Relaxed structures: I-42d CuGaS2(110) on C2/c Y2SiO5(20-1)

3 cells of CuGaS2(110) on 2 of Y2SiO5(20-1), with [1-11] along [010]; the film is strained by +4.2% and −2.4% in the plane and −1.0% along its normal. The learned potential PET-MAD placed the film on the substrate, for up to three pairs of terminations. DFT then relaxed up to 6 Å on each side of the interface, with the rest of the substrate held and the rest of the film rigid, and the same atoms of each slab alone.

The strained slab of I-42d CuGaS2(110) alone (36 Cu, 36 Ga and 72 S atoms), relaxed in r2SCAN+rVV10:
144
Lattice="6.704 0 0 0 17.875 0 0 0 34.56" pbc="T T F"
S 1.793 2.785 6.768
S 4.028 8.743 6.768
S 6.262 14.701 6.769
S 6.238 5.775 7.068
S 1.768 11.733 7.068
S 4.003 17.692 7.068
Cu 3.669 1.987 7.57
Ga 1.462 4.742 7.635
Cu 5.904 7.945 7.57
Ga 3.697 10.701 7.635
Cu 1.435 13.904 7.57
Ga 5.931 16.659 7.635
Cu 0.773 2.301 8.748
Cu 3.008 8.259 8.748
Cu 5.242 14.217 8.748
S 5.188 2.843 8.95
Ga 5.07 5.122 8.902
S 2.904 5.917 8.927
S 0.719 8.802 8.95
Ga 0.601 11.081 8.902
S 5.139 11.876 8.927
Ga 2.835 17.039 8.902
S 0.669 17.834 8.927
S 2.954 14.76 8.95
Cu 1.73 5.138 10.749
Cu 3.965 11.097 10.749
Cu 6.199 17.055 10.749
Ga 4.021 2.119 10.797
S 1.814 2.841 10.771
S 6.232 5.803 10.792
Ga 6.256 8.078 10.797
S 4.049 8.799 10.771
S 1.763 11.762 10.792
Ga 1.786 14.036 10.797
S 6.283 14.757 10.771
S 3.997 17.72 10.792
Ga 0.649 2.126 12.627
S 5.15 2.846 12.644
Cu 5.091 5.132 12.648
S 2.899 5.807 12.634
Ga 2.884 8.084 12.627
S 0.681 8.805 12.644
Cu 0.622 11.091 12.648
S 5.133 11.765 12.634
Ga 5.119 14.042 12.627
S 2.915 14.763 12.644
Cu 2.856 17.049 12.648
S 0.664 17.724 12.634
Cu 3.973 2.155 14.486
S 1.782 2.827 14.5
Ga 1.767 5.105 14.507
S 6.267 5.827 14.49
Cu 6.208 8.114 14.486
S 4.016 8.786 14.5
Ga 4.002 11.063 14.507
S 1.797 11.785 14.49
Cu 1.739 14.072 14.486
S 6.251 14.744 14.5
Ga 6.236 17.021 14.507
S 4.032 17.743 14.49
S 5.133 2.828 16.348
Ga 5.119 5.105 16.341
S 0.664 8.786 16.348
Ga 0.649 11.063 16.341
S 2.899 14.744 16.348
Ga 2.884 17.021 16.341
Cu 0.622 2.153 16.362
S 2.915 5.825 16.357
Cu 2.856 8.111 16.362
S 5.15 11.784 16.357
Cu 5.091 14.07 16.362
S 0.681 17.742 16.357
Ga 4.002 2.126 18.22
S 1.797 2.847 18.203
Cu 1.739 5.134 18.199
S 6.251 5.807 18.214
Ga 6.236 8.084 18.22
S 4.032 8.806 18.203
Cu 3.973 11.093 18.199
S 1.782 11.765 18.214
Ga 1.767 14.042 18.22
S 6.267 14.764 18.203
Cu 6.208 17.051 18.199
S 4.016 17.723 18.214
Ga 0.649 2.126 20.054
S 5.15 2.846 20.07
Cu 5.091 5.132 20.075
S 2.899 5.807 20.061
Ga 2.884 8.084 20.054
S 0.681 8.805 20.07
Cu 0.622 11.091 20.075
S 5.133 11.765 20.061
Ga 5.119 14.042 20.054
S 2.915 14.763 20.07
Cu 2.856 17.049 20.075
S 0.664 17.724 20.061
Cu 3.973 2.155 21.913
S 1.782 2.827 21.927
Ga 1.767 5.105 21.933
S 6.267 5.827 21.916
Cu 6.208 8.114 21.913
S 4.016 8.786 21.927
Ga 4.002 11.063 21.933
S 1.797 11.785 21.916
Cu 1.739 14.072 21.913
S 6.251 14.744 21.927
Ga 6.236 17.021 21.933
S 4.032 17.743 21.916
Cu 0.601 2.163 23.817
S 5.113 2.827 23.768
Ga 5.139 5.1 23.768
S 2.932 5.827 23.784
Cu 2.836 8.121 23.817
S 0.644 8.786 23.768
Ga 0.669 11.058 23.768
S 5.167 11.785 23.784
Cu 5.07 14.079 23.817
S 2.878 14.744 23.768
Ga 2.904 17.016 23.768
S 0.697 17.743 23.784
S 1.782 2.942 25.634
S 6.31 5.82 25.607
S 4.016 8.9 25.634
S 1.841 11.778 25.607
S 6.251 14.858 25.634
S 4.076 17.737 25.607
Ga 3.942 2.138 25.653
Ga 6.176 8.097 25.653
Ga 1.707 14.055 25.653
Cu 1.921 5.296 25.799
Cu 4.156 11.254 25.799
Cu 6.39 17.212 25.799
Ga 0.338 1.765 26.919
Ga 2.573 7.723 26.919
Ga 4.807 13.681 26.919
Cu 4.773 4.965 26.97
Cu 0.304 10.923 26.97
Cu 2.538 16.881 26.97
S 5.116 2.792 27.482
S 0.647 8.75 27.482
S 2.881 14.709 27.482
S 2.906 5.775 27.796
S 5.141 11.734 27.796
S 0.672 17.692 27.796
